Relaxed point defects in AlGa4N5 (Cmc21)

Each is one defect in a periodic cell, named by the atoms that it adds and removes. Nearby atoms may have rearranged, and its site needn't be the most stable one. Unless it was free, the lattice is the bulk crystal's, which may come from another functional.

One N vacancy (Al8Ga32N39, charge +3), relaxed in r2SCAN+rVV10:
79
Lattice="-7.9034 -2.7364 5.1376 7.9034 2.7364 5.1376 -7.9034 8.2091 0" pbc="T T T"
N -3.167 1.83 1.947
N -0.006 1.88 1.892
N -1.532 4.53 1.949
N -7.905 4.599 1.885
N -4.747 4.552 1.94
N -6.369 7.262 1.949
N -3.176 7.278 1.935
N -9.428 7.281 1.965
Ga -4.765 0.951 2.531
Ga -11.028 6.364 2.532
Ga -1.618 0.91 2.584
Al -0.012 3.64 2.587
Ga -6.345 3.657 2.571
Ga -3.156 3.669 2.576
Al -7.922 6.325 2.571
Ga -1.533 6.347 2.573
Ga -4.757 6.361 2.588
Ga 1.238 0.737 2.689
N -6.384 -1.819 4.525
N -7.898 0.857 4.465
N -4.744 0.939 4.522
N -1.534 0.926 4.53
N 1.524 0.926 4.538
N -0.004 3.595 4.465
N -12.649 3.652 4.515
N -9.439 3.663 4.528
N -6.374 3.667 4.523
N -3.16 3.654 4.516
N 3.156 3.66 4.531
N -7.904 6.331 4.459
N -11.048 6.382 4.525
N -4.742 6.386 4.517
N -1.535 6.403 4.518
N 1.528 6.402 4.518
N -3.159 9.128 4.527
N -0.002 9.069 4.459
Ga -4.759 -0.916 4.718
Al -7.905 -0.887 5.13
Ga -9.461 1.817 5.134
Ga -6.364 1.837 5.122
Ga -3.138 1.835 5.131
Ga 3.145 1.82 5.136
Ga -14.242 4.535 5.125
Ga -11.054 4.53 5.124
Ga -4.758 4.544 5.137
Al -7.907 4.563 5.129
Ga -1.565 4.558 5.14
Ga -9.444 7.296 5.129
Ga -6.335 7.251 5.15
Al -0.004 7.303 5.136
Ga 3.146 7.285 5.137
Al -0.027 1.858 5.157
Ga 1.518 4.576 5.159
Ga 4.782 4.575 5.155
Ga -3.151 7.251 5.161
Ga -1.529 10.045 5.16
N -0.013 1.873 7.038
N -7.92 4.619 7.023
N -6.39 1.809 7.084
N -3.151 1.808 7.08
N 3.16 1.817 7.095
N -4.749 4.547 7.08
N -1.523 4.538 7.088
N 1.526 4.545 7.098
N -9.417 7.291 7.09
N -6.359 7.275 7.089
N -3.151 7.278 7.09
Ga -1.554 0.922 7.735
Ga 1.53 0.899 7.658
Al -0.001 3.638 7.713
Ga -6.366 3.702 7.712
Ga -3.133 3.704 7.711
Al -7.86 6.366 7.709
Ga -4.743 6.379 7.712
Ga -1.546 6.374 7.713
Ga -4.768 1.282 7.829
Ga -10.743 6.205 7.828
N -3.159 3.652 9.648
N -1.526 0.93 9.676

One N vacancy (Al8Ga32N39, charge -3), loosely relaxed in r2SCAN+rVV10:
79
Lattice="-7.9034 -2.7364 5.1376 7.9034 2.7364 5.1376 -7.9034 8.2091 0" pbc="T T T"
N -3.133 1.815 1.933
N 0.021 1.846 1.894
N -7.911 4.621 1.894
N -3.106 7.134 1.917
N -9.42 7.284 1.938
N -4.751 4.533 1.954
N -1.516 4.492 1.962
N -6.373 7.292 1.967
Ga -4.752 0.924 2.527
Ga -11.044 6.394 2.527
Ga -1.52 0.912 2.571
Ga -6.354 3.647 2.567
Ga -3.143 3.637 2.576
Al 0.036 3.596 2.558
Ga -1.522 6.345 2.565
Al -7.893 6.401 2.571
Ga -4.763 6.406 2.561
Ga 1.845 1.086 2.673
N -4.752 0.99 4.425
N -11.006 6.357 4.423
N -7.9 0.855 4.457
N -1.547 0.932 4.536
N -9.415 3.647 4.513
N -0.002 3.582 4.464
N -12.641 3.652 4.517
N -6.377 3.687 4.515
N -3.155 3.664 4.525
N 3.174 3.682 4.525
N -7.899 6.329 4.464
N -4.745 6.392 4.517
N -1.51 6.396 4.527
N 1.529 6.42 4.529
N -3.14 9.132 4.505
N 0.019 9.078 4.467
N -6.312 -1.777 4.551
N 1.485 0.905 4.667
Ga -9.449 1.808 5.148
Ga -6.334 1.824 5.133
Ga 3.143 1.821 5.095
Ga -1.55 4.55 5.142
Ga -11.038 4.564 5.134
Al -7.907 4.579 5.135
Ga -4.755 4.562 5.137
Ga 1.571 4.553 5.111
Ga 4.764 4.552 5.127
Ga -3.143 7.311 5.106
Al 0.004 7.327 5.141
Ga 3.153 7.297 5.15
Ga -1.561 10.03 5.12
Al -7.86 -0.909 5.157
Ga -3.181 1.801 5.156
Al -0.021 1.824 5.172
Ga -14.227 4.598 5.168
Ga -9.485 7.28 5.155
Ga -6.353 7.29 5.165
Ga -4.63 -0.849 5.344
N -7.916 4.645 7.024
N -3.231 1.784 7.101
N 3.162 1.822 7.058
N -6.469 1.924 7.061
N -0.034 1.872 7.065
N -1.547 4.529 7.098
N 1.498 4.546 7.07
N -4.745 4.566 7.083
N -9.488 7.251 7.108
N -6.385 7.273 7.129
N -3.163 7.274 7.056
Ga -4.956 0.696 7.595
Ga -11.345 6.315 7.571
Ga -1.618 0.884 7.707
Ga 1.574 0.934 7.732
Ga -3.178 3.614 7.711
Al -0.013 3.627 7.712
Ga -6.358 3.692 7.706
Al -7.946 6.389 7.717
Ga -4.759 6.398 7.717
Ga -1.568 6.385 7.701
N -1.509 0.938 9.661
N -3.155 3.667 9.655

One N vacancy (Al8Ga32N39, charge +1), loosely relaxed in r2SCAN+rVV10:
79
Lattice="-7.9034 -2.7364 5.1376 7.9034 2.7364 5.1376 -7.9034 8.2091 0" pbc="T T T"
N -3.154 1.812 1.948
N 0.014 1.885 1.89
N -7.901 4.614 1.891
N -4.745 4.551 1.945
N -3.18 7.302 1.942
N -1.535 4.551 1.954
N -9.437 7.275 1.954
N -6.364 7.29 1.953
Ga -4.754 0.914 2.575
Ga -1.556 0.907 2.57
Ga 1.547 0.913 2.566
Al -0.008 3.644 2.573
Ga -6.346 3.651 2.569
Ga -3.148 3.653 2.57
Ga -11.055 6.388 2.573
Al -7.908 6.371 2.568
Ga -4.758 6.377 2.579
Ga -1.56 6.396 2.574
N -6.368 -1.808 4.549
N -7.905 0.859 4.456
N -4.743 0.915 4.54
N -1.524 0.927 4.522
N 1.542 0.938 4.51
N -12.652 3.649 4.512
N -0.004 3.598 4.46
N 3.159 3.641 4.504
N -9.439 3.667 4.523
N -6.375 3.664 4.524
N -3.162 3.651 4.515
N -7.905 6.333 4.46
N -11.066 6.393 4.539
N -4.749 6.387 4.519
N -1.538 6.406 4.526
N 1.528 6.397 4.525
N -3.174 9.135 4.502
N -0.005 9.066 4.459
Al -7.906 -0.892 5.134
Ga -4.756 -0.919 5.122
Ga -9.465 1.82 5.133
Ga -6.357 1.826 5.133
Ga -3.136 1.822 5.137
Al 0 1.842 5.131
Ga -14.25 4.541 5.133
Ga -11.057 4.541 5.134
Ga -4.758 4.549 5.141
Al -7.906 4.569 5.133
Ga -1.564 4.558 5.137
Ga 1.551 4.555 5.137
Ga 4.76 4.553 5.138
Ga -9.453 7.295 5.135
Ga -6.346 7.29 5.135
Ga -3.155 7.286 5.139
Al -0.003 7.304 5.136
Ga 3.146 7.285 5.139
Ga -1.557 10.029 5.134
Ga 3.148 1.819 5.159
N 0.004 1.873 7.027
N -7.903 4.606 7.027
N -6.369 1.788 7.09
N -3.158 1.792 7.083
N 3.158 1.816 7.092
N -4.745 4.547 7.084
N -1.535 4.535 7.091
N 1.536 4.539 7.094
N -9.453 7.278 7.091
N -6.382 7.283 7.093
N -3.164 7.292 7.086
Ga -4.756 0.926 7.71
Ga -1.546 0.915 7.712
Ga 1.56 0.916 7.709
Al 0 3.636 7.701
Ga -6.341 3.652 7.712
Ga -3.152 3.651 7.712
Ga -11.051 6.384 7.708
Al -7.907 6.363 7.705
Ga -4.76 6.385 7.705
Ga -1.56 6.385 7.704
N -1.524 0.928 9.664
N -3.161 3.649 9.654

One N vacancy (Al8Ga32N39, charge -1), loosely relaxed in r2SCAN+rVV10:
79
Lattice="-7.9034 -2.7364 5.1376 7.9034 2.7364 5.1376 -7.9034 8.2091 0" pbc="T T T"
N -3.101 1.804 1.884
N 0.143 1.833 1.921
N -4.742 4.506 1.942
N -1.505 4.505 1.948
N -7.92 4.602 1.897
N -3.15 7.198 1.95
N -6.385 7.192 1.958
N -9.44 7.269 1.987
Ga -4.733 0.946 2.501
Ga -6.358 3.632 2.548
Ga -3.13 3.629 2.548
Ga 1.815 0.815 2.637
Ga -1.485 0.91 2.562
Al 0.042 3.607 2.553
Ga -4.759 6.34 2.578
Ga -11.08 6.414 2.618
Al -7.921 6.357 2.592
Ga -1.547 6.358 2.573
Ga -3.404 9.025 2.645
N -7.898 0.86 4.448
N -4.739 1.069 4.39
N 0.001 3.582 4.447
N 3.173 3.602 4.376
N -1.532 0.934 4.522
N -12.656 3.649 4.525
N -9.453 3.672 4.533
N -6.396 3.704 4.504
N -3.146 3.695 4.493
N -7.94 6.342 4.489
N -4.756 6.394 4.533
N -1.527 6.404 4.533
N 1.532 6.404 4.516
N 0.003 9.074 4.475
N -6.314 -1.772 4.568
N 1.517 0.909 4.596
N -11.128 6.435 4.577
N -3.137 9.109 4.594
Ga -9.461 1.815 5.134
Al -0.001 1.827 5.143
Ga 3.149 1.8 5.14
Ga -6.351 1.86 5.105
Ga -3.134 1.861 5.107
Ga 1.585 4.534 5.062
Ga 4.759 4.533 5.07
Al -7.926 4.583 5.145
Ga -4.76 4.556 5.129
Ga -1.54 4.561 5.135
Al 0.002 7.312 5.142
Ga 3.148 7.287 5.139
Al -7.859 -0.901 5.16
Ga -14.244 4.575 5.154
Ga -11.076 4.574 5.157
Ga -9.511 7.302 5.181
Ga -6.368 7.284 5.174
Ga -3.15 7.279 5.174
Ga -1.554 10.023 5.164
Ga -4.763 -0.695 5.273
N -0.011 1.863 7.041
N 1.526 4.533 7.025
N -7.918 4.623 7.036
N 3.155 1.832 7.082
N -6.395 1.854 7.059
N -3.129 1.861 7.053
N -4.75 4.566 7.074
N -1.527 4.552 7.092
N -9.577 7.24 7.141
N -6.421 7.284 7.132
N -3.183 7.299 7.124
Ga -4.752 0.827 7.449
Ga -1.579 0.897 7.71
Ga 1.568 0.937 7.741
Al 0.003 3.628 7.688
Ga -6.349 3.669 7.7
Ga -3.153 3.668 7.7
Al -7.979 6.378 7.725
Ga -4.787 6.393 7.725
Ga -1.575 6.391 7.72
N -3.162 3.657 9.64
N -1.494 0.925 9.671

One N vacancy (Al8Ga32N39, charge +2, atomic moments summing to 0.5 μB), loosely relaxed in r2SCAN+rVV10:
79
Lattice="-7.9034 -2.7364 5.1376 7.9034 2.7364 5.1376 -7.9034 8.2091 0" pbc="T T T"
N -3.16 1.82 1.948
N 0.002 1.883 1.89
N -4.746 4.55 1.943
N -1.536 4.541 1.95
N -7.902 4.608 1.888
N -3.176 7.284 1.939
N -9.436 7.277 1.96
N -6.366 7.274 1.952
Ga 1.409 0.834 2.626
Ga -4.758 0.929 2.553
Ga -1.583 0.907 2.577
Al -0.012 3.644 2.578
Ga -6.346 3.654 2.57
Ga -3.152 3.66 2.573
Ga -11.044 6.375 2.554
Al -7.916 6.351 2.57
Ga -4.757 6.366 2.583
Ga -1.542 6.372 2.572
N -6.378 -1.815 4.54
N -7.903 0.859 4.46
N -4.745 0.929 4.532
N -1.531 0.927 4.526
N 1.535 0.931 4.53
N -0.004 3.596 4.461
N 3.157 3.649 4.522
N -12.65 3.651 4.515
N -9.439 3.665 4.523
N -6.375 3.666 4.524
N -3.162 3.653 4.516
N -7.904 6.333 4.46
N -11.054 6.385 4.533
N -4.745 6.386 4.518
N -1.537 6.405 4.52
N 1.529 6.4 4.522
N -3.168 9.132 4.519
N -0.004 9.068 4.461
Ga -4.757 -0.918 4.915
Al -7.91 -0.889 5.131
Ga -9.465 1.82 5.132
Ga -6.363 1.833 5.128
Ga -3.136 1.83 5.134
Al -0.014 1.849 5.142
Ga -14.247 4.534 5.131
Ga -11.054 4.532 5.13
Ga -4.758 4.546 5.14
Al -7.907 4.567 5.131
Ga -1.565 4.559 5.136
Ga 1.536 4.567 5.146
Ga 4.769 4.564 5.147
Ga -9.447 7.297 5.133
Ga -6.34 7.268 5.145
Ga -3.152 7.269 5.148
Al -0.004 7.304 5.135
Ga 3.146 7.284 5.139
Ga -1.545 10.036 5.147
Ga 3.147 1.82 5.153
N -0.001 1.874 7.032
N -7.908 4.61 7.025
N -6.38 1.799 7.086
N -3.153 1.803 7.081
N 3.161 1.816 7.095
N -1.53 4.537 7.087
N 1.533 4.542 7.095
N -4.746 4.55 7.082
N -9.434 7.286 7.09
N -6.372 7.281 7.094
N -3.159 7.285 7.086
Ga -1.548 0.921 7.721
Ga 1.549 0.91 7.687
Al -0.001 3.638 7.706
Ga -6.348 3.676 7.713
Ga -3.144 3.679 7.713
Al -7.886 6.362 7.709
Ga -4.752 6.384 7.71
Ga -1.553 6.381 7.706
Ga -4.761 1.089 7.766
Ga -10.91 6.301 7.764
N -1.528 0.929 9.669
N -3.162 3.65 9.651

One N vacancy (Al8Ga32N39, charge -2, atomic moments summing to 0.6 μB), loosely relaxed in r2SCAN+rVV10:
79
Lattice="-7.9034 -2.7364 5.1376 7.9034 2.7364 5.1376 -7.9034 8.2091 0" pbc="T T T"
N -3.163 1.818 1.949
N -0.035 1.874 1.89
N -7.898 4.633 1.893
N -3.119 7.2 1.915
N -9.419 7.288 1.922
N -1.541 4.521 1.962
N -4.756 4.556 1.952
N -6.347 7.372 1.978
Ga -11.03 6.379 2.517
Ga -4.758 0.902 2.565
Ga -1.553 0.914 2.57
Ga -3.158 3.647 2.58
Al -0.002 3.622 2.564
Ga -6.349 3.652 2.573
Al -7.877 6.422 2.56
Ga -4.755 6.422 2.56
Ga -1.537 6.371 2.565
Ga 1.711 1.152 2.653
N -10.979 6.342 4.411
N -7.903 0.854 4.463
N -4.748 0.914 4.491
N -1.546 0.93 4.533
N -9.408 3.641 4.507
N -3.163 3.647 4.531
N -0.008 3.588 4.468
N -12.639 3.654 4.514
N -6.367 3.665 4.521
N -7.88 6.327 4.451
N -4.742 6.387 4.511
N -1.515 6.4 4.525
N 1.528 6.413 4.531
N -3.161 9.143 4.456
N 0.023 9.079 4.466
N -6.316 -1.78 4.555
N 1.494 0.914 4.634
N 3.159 3.677 4.552
Ga -9.456 1.806 5.144
Ga -6.334 1.807 5.144
Ga 3.141 1.818 5.12
Ga -11.025 4.547 5.12
Ga 4.756 4.549 5.14
Al -7.897 4.573 5.128
Ga -4.756 4.558 5.141
Ga -1.562 4.551 5.143
Ga 1.557 4.557 5.139
Ga -9.454 7.281 5.133
Ga -3.147 7.314 5.09
Al 0.005 7.325 5.139
Ga 3.15 7.295 5.145
Ga -1.564 10.032 5.101
Al -7.875 -0.906 5.152
Ga -3.182 1.79 5.166
Al -0.022 1.829 5.169
Ga -14.225 4.597 5.164
Ga -6.342 7.292 5.155
Ga -4.608 -0.939 5.304
N -7.908 4.635 7.021
N -3.154 7.27 7.04
N -3.259 1.732 7.114
N 3.168 1.81 7.07
N -6.454 1.887 7.076
N -0.027 1.872 7.062
N -1.555 4.516 7.098
N 1.507 4.543 7.096
N -4.746 4.555 7.086
N -9.431 7.263 7.086
N -6.365 7.274 7.118
Ga -11.224 6.389 7.519
Ga -4.97 0.705 7.7
Ga -1.605 0.886 7.706
Ga 1.574 0.925 7.732
Ga -3.187 3.592 7.712
Al -0.015 3.628 7.718
Ga -6.356 3.673 7.708
Al -7.912 6.382 7.712
Ga -4.746 6.392 7.709
Ga -1.561 6.382 7.693
N -1.518 0.94 9.657
N -3.16 3.656 9.656

One Ga vacancy (Al8Ga31N40, charge -3), loosely relaxed in r2SCAN+rVV10:
79
Lattice="-7.9034 -2.7364 5.1376 7.9034 2.7364 5.1376 -7.9034 8.2091 0" pbc="T T T"
N -3.178 1.816 1.94
N 0.001 1.88 1.881
N -7.907 4.594 1.874
N -9.431 7.276 1.923
N -6.367 7.287 1.932
N -3.167 7.274 1.946
N -4.754 4.549 1.958
N -1.537 4.532 1.965
Ga -4.756 0.905 2.582
Ga -1.563 0.889 2.63
Ga 1.552 0.915 2.568
Ga -3.157 3.636 2.593
Al -0.004 3.62 2.58
Ga -6.36 3.66 2.597
Ga -11.032 6.4 2.629
Al -7.907 6.376 2.593
Ga -4.768 6.401 2.587
Ga -1.565 6.396 2.563
N -7.738 6.224 4.377
N -6.409 -1.803 4.52
N -7.912 0.857 4.461
N -4.756 0.912 4.522
N 1.527 0.942 4.522
N -1.536 1.1 4.475
N -12.648 3.626 4.517
N -9.432 3.65 4.53
N -6.373 3.626 4.547
N 0.023 3.626 4.469
N -3.187 3.679 4.529
N 3.161 3.652 4.518
N -11.179 6.326 4.479
N -4.729 6.408 4.526
N -1.523 6.4 4.52
N 1.539 6.393 4.528
N 0.029 9.046 4.472
N -3.176 9.118 4.516
Al -7.92 -0.906 5.138
Ga -4.724 -0.945 5.129
Ga -9.465 1.822 5.143
Ga -6.341 1.799 5.147
Ga -3.118 1.78 5.129
Al -0.03 1.824 5.123
Ga 3.145 1.801 5.14
Ga -1.564 4.547 5.131
Ga 4.759 4.547 5.145
Ga -14.238 4.56 5.125
Ga -11.045 4.604 5.127
Al -7.909 4.608 5.125
Ga -4.779 4.575 5.138
Ga 1.568 4.555 5.15
Ga -6.422 7.283 5.121
Ga -3.148 7.3 5.143
Al 0.007 7.304 5.135
Ga 3.146 7.293 5.149
Ga -1.558 10.027 5.094
N 0.003 1.889 7.025
N -7.9 4.6 7.035
N -4.757 -0.923 7.087
N -6.376 1.797 7.105
N -3.172 1.823 7.088
N 3.152 1.82 7.075
N -1.535 4.538 7.095
N 1.526 4.545 7.105
N -4.75 4.553 7.089
N -6.366 7.279 7.096
N -3.151 7.279 7.079
N -9.429 7.274 7.272
Ga -4.748 0.9 7.707
Ga -1.558 0.869 7.66
Ga 1.554 0.914 7.706
Ga -3.154 3.644 7.705
Al -0.005 3.627 7.705
Ga -6.351 3.651 7.707
Ga -11.015 6.409 7.663
Al -7.928 6.388 7.688
Ga -4.753 6.402 7.712
Ga -1.558 6.394 7.714
N -1.543 0.953 9.666
N -3.163 3.654 9.656

One Ga vacancy (Al8Ga31N40, charge -2, atomic moments summing to 0.7 μB), loosely relaxed in r2SCAN+rVV10:
79
Lattice="-7.9034 -2.7364 5.1376 7.9034 2.7364 5.1376 -7.9034 8.2091 0" pbc="T T T"
N -3.175 1.816 1.936
N 0.002 1.877 1.878
N -7.908 4.598 1.874
N -9.424 7.281 1.92
N -6.367 7.288 1.937
N -1.535 4.531 1.965
N -4.751 4.554 1.959
N -3.162 7.276 1.958
Ga -11.019 6.407 2.549
Ga -4.755 0.915 2.578
Ga -1.563 0.899 2.611
Ga 1.549 0.914 2.573
Ga -3.155 3.639 2.591
Al -0.004 3.618 2.581
Ga -6.359 3.661 2.592
Al -7.903 6.371 2.595
Ga -4.771 6.399 2.593
Ga -1.554 6.389 2.573
N -7.764 6.228 4.384
N -11.239 6.285 4.438
N -6.382 -1.802 4.521
N -7.905 0.855 4.458
N -4.75 0.917 4.522
N 1.525 0.938 4.524
N -1.551 1.091 4.465
N -9.424 3.647 4.53
N -6.368 3.628 4.543
N 0.019 3.615 4.471
N -12.634 3.651 4.52
N -3.188 3.681 4.53
N 3.161 3.653 4.518
N -4.738 6.412 4.532
N -1.522 6.399 4.527
N 1.543 6.399 4.528
N -3.178 9.116 4.535
N 0.033 9.051 4.464
Al -7.915 -0.905 5.135
Ga -9.458 1.812 5.145
Ga -6.343 1.807 5.148
Ga -3.125 1.801 5.134
Al -0.031 1.814 5.127
Ga 3.139 1.806 5.139
Ga -1.563 4.545 5.133
Ga 4.761 4.549 5.141
Ga -14.242 4.558 5.134
Al -7.898 4.602 5.127
Ga -4.778 4.577 5.141
Ga 1.567 4.556 5.149
Ga -6.429 7.281 5.122
Ga -3.149 7.291 5.142
Al 0.009 7.306 5.133
Ga -1.55 10.028 5.084
Ga -4.759 -0.902 5.158
Ga -11.017 4.546 5.164
Ga 3.15 7.294 5.152
N 0.002 1.88 7.025
N -7.9 4.598 7.034
N -4.751 -0.922 7.093
N -6.378 1.798 7.105
N -3.172 1.825 7.088
N 3.158 1.821 7.082
N -1.534 4.537 7.096
N 1.527 4.545 7.104
N -4.748 4.559 7.093
N -6.368 7.281 7.097
N -3.149 7.283 7.087
N -9.443 7.266 7.257
Ga -4.751 0.911 7.712
Ga -1.563 0.868 7.658
Ga 1.554 0.914 7.7
Ga -3.152 3.648 7.708
Al -0.003 3.625 7.701
Ga -6.348 3.651 7.707
Ga -11.022 6.405 7.694
Al -7.93 6.385 7.678
Ga -4.757 6.403 7.709
Ga -1.551 6.388 7.711
N -1.536 0.95 9.66
N -3.162 3.658 9.657

One Al vacancy (Al7Ga32N40, charge -3), relaxed in r2SCAN+rVV10:
79
Lattice="-7.9034 -2.7364 5.1376 7.9034 2.7364 5.1376 -7.9034 8.2091 0" pbc="T T T"
N -3.164 1.812 1.948
N -7.903 4.601 1.897
N -3.161 7.291 1.948
N -4.741 4.543 1.953
N -1.534 4.547 1.963
N -9.432 7.259 1.954
N -6.365 7.26 1.955
N 0.005 1.877 2.106
Ga -1.52 0.926 2.531
Ga 1.532 0.932 2.533
Ga -4.753 0.913 2.571
Ga -6.343 3.632 2.589
Ga -3.136 3.636 2.566
Al 0.004 3.609 2.557
Ga -11.055 6.4 2.577
Al -7.9 6.373 2.562
Ga -4.756 6.387 2.567
Ga -1.561 6.383 2.561
N -7.905 1.068 4.373
N -6.215 -1.9 4.46
N -4.741 0.927 4.514
N -1.547 0.914 4.534
N 1.559 0.911 4.534
N -12.634 3.619 4.527
N -0.008 3.628 4.477
N -9.454 3.695 4.539
N -6.351 3.693 4.536
N -3.155 3.652 4.512
N 3.129 3.662 4.514
N -7.888 6.327 4.454
N -11.036 6.405 4.517
N -4.73 6.38 4.514
N -1.529 6.405 4.523
N 1.528 6.408 4.523
N 0.003 9.05 4.461
N -3.163 9.093 4.517
Ga -4.794 -0.927 5.127
Ga -9.422 1.784 5.129
Ga -6.383 1.782 5.127
Ga -3.148 1.804 5.141
Al 0.004 1.833 5.084
Ga 3.159 1.822 5.13
Ga 4.796 4.53 5.128
Ga -14.252 4.594 5.124
Ga -11.065 4.575 5.135
Al -7.901 4.567 5.132
Ga -4.746 4.551 5.144
Ga -1.559 4.556 5.139
Ga 1.551 4.558 5.138
Ga -9.453 7.294 5.141
Ga -6.332 7.294 5.137
Ga -3.147 7.288 5.147
Al 0.001 7.31 5.138
Ga 3.159 7.275 5.144
Ga -1.551 10.066 5.125
N 0.003 1.879 6.989
N -7.903 4.61 7.029
N -4.729 -0.919 7.085
N -6.37 1.813 7.097
N -3.166 1.823 7.072
N 3.169 1.824 7.066
N -1.547 4.545 7.076
N 1.54 4.544 7.076
N -4.74 4.553 7.09
N -9.419 7.264 7.084
N -6.372 7.26 7.08
N -3.162 7.284 7.093
Ga -4.753 0.914 7.711
Ga 1.546 0.927 7.747
Ga -6.342 3.644 7.702
Ga -3.141 3.641 7.718
Al 0 3.627 7.723
Ga -11.044 6.402 7.714
Al -7.899 6.373 7.71
Ga -4.763 6.393 7.727
Ga -1.56 6.373 7.731
Ga -1.537 0.927 7.752
N -1.676 0.838 9.602
N -3.161 3.65 9.658

One Al vacancy (Al7Ga32N40, charge -2, atomic moments summing to 0.7 μB), loosely relaxed in r2SCAN+rVV10:
79
Lattice="-7.9034 -2.7364 5.1376 7.9034 2.7364 5.1376 -7.9034 8.2091 0" pbc="T T T"
N -3.16 1.809 1.95
N -7.901 4.605 1.898
N -4.737 4.543 1.953
N -1.531 4.546 1.96
N -9.433 7.26 1.959
N -6.363 7.262 1.962
N -3.16 7.289 1.951
N 0.008 1.868 2.079
Ga -1.523 0.922 2.538
Ga 1.538 0.927 2.544
Al 0.006 3.611 2.549
Ga -4.754 0.915 2.573
Ga -6.341 3.636 2.584
Ga -3.134 3.638 2.568
Ga -11.055 6.395 2.578
Al -7.899 6.372 2.568
Ga -4.753 6.384 2.573
Ga -1.558 6.382 2.563
N -7.908 1.053 4.374
N -6.227 -1.901 4.461
N -4.744 0.927 4.516
N -1.546 0.915 4.533
N 1.558 0.913 4.536
N -12.64 3.633 4.525
N 0.001 3.624 4.468
N -9.452 3.69 4.536
N -6.355 3.686 4.534
N -3.154 3.653 4.513
N 3.149 3.658 4.516
N -7.895 6.327 4.46
N -11.056 6.401 4.52
N -4.731 6.385 4.519
N -1.528 6.405 4.523
N 1.533 6.409 4.524
N -3.159 9.108 4.518
N 0.004 9.051 4.462
Ga -4.788 -0.911 5.142
Ga -9.431 1.795 5.133
Ga -6.376 1.788 5.131
Ga -3.148 1.809 5.139
Al 0.005 1.834 5.08
Ga 3.156 1.819 5.138
Ga -14.257 4.572 5.141
Ga -11.063 4.569 5.141
Al -7.902 4.565 5.134
Ga -4.746 4.551 5.144
Ga -1.555 4.556 5.134
Ga 1.559 4.56 5.135
Ga 4.783 4.553 5.141
Ga -9.46 7.293 5.139
Ga -6.336 7.292 5.14
Ga -3.143 7.289 5.149
Al 0.003 7.305 5.141
Ga 3.157 7.281 5.146
Ga -1.544 10.039 5.141
N 0.002 1.881 6.987
N -7.901 4.61 7.03
N -4.732 -0.92 7.089
N -6.368 1.813 7.096
N -3.166 1.822 7.076
N 3.165 1.822 7.077
N -1.543 4.546 7.074
N 1.542 4.544 7.076
N -4.739 4.554 7.089
N -9.424 7.265 7.087
N -6.372 7.266 7.087
N -3.16 7.286 7.093
Ga -4.756 0.914 7.711
Ga -1.538 0.927 7.709
Ga 1.539 0.929 7.723
Ga -6.34 3.647 7.703
Ga -3.14 3.647 7.714
Al 0 3.631 7.707
Ga -11.047 6.396 7.712
Al -7.899 6.371 7.708
Ga -4.76 6.392 7.722
Ga -1.557 6.375 7.725
N -1.69 0.827 9.583
N -3.159 3.657 9.656

One interstitial N atom (Al8Ga32N41, charge +1, atomic moments summing to 1.4 μB), loosely relaxed in r2SCAN+rVV10:
81
Lattice="-7.9034 -2.7364 5.1376 7.9034 2.7364 5.1376 -7.9034 8.2091 0" pbc="T T T"
N -0.147 1.218 1.759
N 0.4 2.374 1.81
N -3.167 1.811 1.946
N -4.711 4.529 1.95
N -7.89 4.61 1.889
N -3.16 7.311 1.945
N -1.531 4.595 1.958
N -9.49 7.176 1.956
N -6.326 7.215 1.951
Ga 1.772 0.765 2.644
Ga -4.788 0.925 2.58
Ga -3.119 3.649 2.586
Ga -6.334 3.667 2.574
Ga -11.093 6.328 2.58
Ga -4.71 6.344 2.577
Al -7.901 6.356 2.566
Ga -1.563 6.451 2.572
Ga -1.796 0.719 2.656
Al 0.054 3.976 2.658
N -7.9 0.884 4.431
N -6.345 -1.807 4.496
N -4.747 0.936 4.524
N -1.542 0.936 4.531
N 1.54 0.939 4.522
N 0.009 3.644 4.476
N -12.632 3.666 4.518
N -9.424 3.685 4.528
N -6.361 3.689 4.523
N -3.148 3.67 4.521
N 3.162 3.673 4.516
N -7.895 6.346 4.455
N -11.064 6.402 4.52
N -4.733 6.404 4.514
N -1.523 6.427 4.524
N 1.548 6.435 4.532
N -3.161 9.141 4.51
N 0.006 9.088 4.465
Al -7.894 -0.907 4.942
Ga -4.75 -0.9 5.137
Ga -9.453 1.844 5.134
Ga 3.163 1.846 5.147
Ga -6.343 1.852 5.144
Al 0.003 1.861 5.11
Ga -14.233 4.557 5.128
Ga -11.043 4.565 5.142
Al -7.893 4.588 5.135
Ga -4.747 4.573 5.142
Ga 4.763 4.566 5.129
Ga -9.452 7.28 5.147
Ga -6.338 7.283 5.149
Ga -3.145 7.307 5.141
Al 0.01 7.327 5.14
Ga 3.166 7.308 5.149
Ga -1.559 10.031 5.136
Ga -3.162 1.848 5.155
Ga -1.57 4.592 5.156
Ga 1.589 4.597 5.156
N 0.002 1.89 7.009
N -7.893 4.646 7.03
N -4.714 -0.909 7.085
N -3.164 1.834 7.083
N 3.163 1.829 7.083
N -6.305 1.955 7.099
N -4.704 4.596 7.081
N -1.532 4.561 7.094
N 1.534 4.561 7.093
N -9.42 7.291 7.087
N -6.36 7.289 7.091
N -3.158 7.269 7.079
Ga -4.76 0.944 7.713
Ga -1.571 0.927 7.668
Ga 1.568 0.922 7.676
Ga -3.137 3.669 7.718
Al -0.002 3.661 7.674
Ga -6.297 3.759 7.718
Ga -11.018 6.404 7.71
Al -7.891 6.397 7.709
Ga -4.742 6.404 7.715
Ga -1.547 6.402 7.711
N -1.547 0.932 9.622
N -3.145 3.666 9.664
